Relaxed point defects in TaPd6Na (P4/mmm)

Each is one defect in a periodic cell, named by the atoms that it adds and removes. Nearby atoms may have rearranged, and its site needn't be the most stable one. Unless it was free, the lattice is the bulk crystal's, which may come from another functional.

One Na vacancy (Na7Pd48Ta8), relaxed in r2SCAN:
63
Lattice="-5.6742 -5.6742 7.6744 -5.6742 5.6742 7.6744 -22.6967 0 15.3488" pbc="T T T"
Ta -5.674 0 3.837
Pd -2.837 -0.006 3.834
Na -2.837 2.837 3.837
Pd -7.022 -1.365 5.757
Pd -4.285 -1.389 5.782
Pd -4.309 1.348 5.757
Pd -7.032 1.358 5.762
Na -8.511 -2.837 7.674
Pd -8.511 -0.005 7.674
Na -8.511 2.837 7.674
Pd -12.737 -1.389 9.566
Pd -10.001 -1.365 9.592
Pd -12.713 1.348 9.592
Pd -9.99 1.358 9.586
Na -14.185 -2.837 11.525
Pd -11.354 -2.837 11.515
Ta -17.023 0 11.512
Pd -14.185 -0.006 11.515
Ta -11.348 0 11.512
Pd -8.511 0.006 11.508
Na -14.185 2.837 11.512
Pd -11.342 2.837 11.508
Na -8.511 2.837 11.498
Pd -15.664 -1.358 13.437
Pd -12.706 -1.358 13.437
Pd -18.388 -1.348 13.431
Pd -9.983 -1.348 13.431
Pd -15.675 1.365 13.431
Pd -12.696 1.365 13.431
Pd -18.412 1.389 13.457
Pd -9.959 1.389 13.457
Na -19.86 -2.837 15.349
Pd -17.028 -2.837 15.349
Ta -22.689 0.008 15.349
Pd -19.86 0.049 15.349
Ta -17.031 0.008 15.349
Pd -14.185 0.005 15.349
Pd -17.072 2.837 15.349
Ta -17.031 5.666 15.349
Pd -21.308 1.389 17.241
Pd -18.412 1.389 17.241
Pd -24.055 -1.358 17.261
Pd -15.664 -1.358 17.261
Pd -21.332 -1.348 17.267
Pd -18.388 -1.348 17.267
Pd -24.044 1.365 17.267
Pd -15.675 1.365 17.267
Pd -22.703 -2.837 19.182
Ta -22.697 0 19.186
Pd -19.86 0.006 19.19
Pd -22.691 2.837 19.19
Pd -24.086 -1.389 21.131
Pd -21.349 -1.365 21.105
Pd -24.062 1.348 21.105
Pd -21.339 1.358 21.111
Pd -28.322 -2.837 23.023
Ta -28.363 -0.008 23.023
Pd -25.534 -0.049 23.023
Pd -28.365 2.837 23.023
Pd -29.718 -1.365 24.941
Pd -26.982 -1.389 24.915
Pd -27.006 1.348 24.941
Pd -29.729 1.358 24.935
